Relaxed structures: GaAs/Al0.875Ga0.125As0.3125P0.6875 on GaAs(001)

Each layer is strained to the substrate's lattice, and an alloy is one quasirandom cell.

Bulk Al0.875Ga0.125As0.3125P0.6875, strained in its (001) plane (14 Al, 5 As, 2 Ga and 11 P atoms), relaxed in r2SCAN+rVV10:
32
Lattice="7.9917 0 0 0 7.9917 0 0 0 10.7846" pbc="T T T"
Al 7.952 0.001 0.615
Al 4.037 7.987 0.626
Al 0.004 3.996 0.659
Al 3.991 4.002 0.669
P 1.991 4.004 1.981
P 6.001 4.004 1.984
As 1.993 7.984 1.986
P 6.001 7.983 1.987
Al 1.993 2.048 3.323
Al 5.999 2.002 3.297
Al 6.037 5.99 3.332
Al 1.954 5.943 3.358
As -0.001 2.012 4.725
As 3.996 2.008 4.717
As 3.996 5.982 4.711
P 7.99 5.978 4.719
Ga 3.999 4 6.145
Al 7.988 4.039 6.114
Al 0.042 7.947 6.07
Al 3.953 7.987 6.109
P 1.991 4.003 7.451
P 6.001 4.003 7.45
P 1.989 7.985 7.454
As 6.002 7.985 7.452
Al 1.994 2.001 8.778
Al 5.998 2.047 8.8
Al 5.992 5.945 8.809
Ga 1.999 5.99 8.786
P 0.001 2.014 10.108
P 3.996 2.013 10.111
P 0 5.979 10.113
P 3.996 5.98 10.115

A superlattice of the two layers (22 Al, 33 As, 26 Ga and 15 P atoms), relaxed in r2SCAN:
96
Lattice="7.9917 0 0 0 7.9917 0 0 0 33.13" pbc="T T T"
Ga 4.007 4 0.747
Ga 7.98 4.038 0.71
Ga 7.99 7.949 0.698
Ga 3.998 7.987 0.735
As 1.989 4.005 2.129
As 1.989 7.982 2.127
As 6.003 7.982 2.133
As 6.003 4.005 2.15
Ga 1.988 1.998 3.531
Ga 6.005 1.994 3.54
Ga 1.997 5.993 3.551
Ga 5.995 5.997 3.559
As 3.994 1.996 4.941
As 0.002 1.996 4.961
As 0.002 5.995 4.966
As 3.994 5.995 4.962
Ga 0.001 0.001 6.374
Ga 3.995 0.004 6.366
Ga 0.001 3.995 6.372
Ga 3.996 3.991 6.364
As 2 0.002 7.78
As 5.992 0.002 7.78
As 2 3.994 7.78
As 5.992 3.994 7.78
Ga 1.998 1.997 9.191
Ga 5.993 1.998 9.193
Ga 1.999 5.994 9.189
Ga 5.993 5.994 9.191
As 0.002 1.997 10.601
As 3.994 1.997 10.601
As 0.002 5.995 10.601
As 3.994 5.995 10.601
Ga 0.001 0.001 12.015
Ga 3.995 0 12.013
Ga 0.004 3.995 12.01
Ga 3.991 3.996 12.008
As 1.999 0.001 13.427
As 5.992 0.001 13.421
As 1.999 3.995 13.426
As 5.992 3.994 13.406
Ga 2.002 1.997 14.842
Ga 5.989 2.006 14.824
Ga 1.999 5.994 14.837
Ga 5.993 5.985 14.816
As 7.981 2.005 16.239
As 4.007 5.986 16.24
As 7.981 5.987 16.236
As 4.006 2.005 16.259
Al 7.947 -0.001 17.627
Al 4.043 7.981 17.643
Al 4.004 4.007 17.673
Al 7.983 3.997 17.655
P 1.988 4.006 18.968
P 6.003 4.005 18.995
As 1.991 7.982 18.99
P 6.003 7.982 19.002
Al 6 2.002 20.303
Al 1.992 2.052 20.317
Al 6.038 5.989 20.339
Al 1.952 5.94 20.354
As 0.002 2.013 21.72
As 3.994 2.009 21.709
P 0.001 5.977 21.717
As 3.994 5.982 21.705
Ga 3.998 4 23.133
Al 7.989 4.038 23.107
Al 0.043 7.948 23.062
Al 3.951 7.987 23.099
P 1.992 4.002 24.437
P 6 4.003 24.437
P 1.989 7.986 24.439
As 6.001 7.986 24.437
Al 1.994 2.002 25.76
Al 5.998 2.048 25.783
Al 5.992 5.945 25.792
Ga 1.999 5.989 25.767
P 0.002 2.015 27.086
P 3.994 2.014 27.091
P 0.001 5.978 27.091
P 3.994 5.979 27.094
Al 7.954 0.001 28.371
Al 0.008 3.996 28.42
Al 3.988 4.003 28.431
Al 4.035 7.986 28.383
P 6.001 4.005 29.734
As 1.991 7.984 29.739
P 6.002 7.983 29.733
P 1.991 4.005 29.752
Al 5.996 2 31.035
Al 1.996 2.039 31.081
Al 1.951 5.954 31.12
Al 6.039 5.991 31.075
As 4.008 2.004 32.462
As 7.98 2.004 32.461
As 4.006 5.987 32.456
P 7.98 5.987 32.46
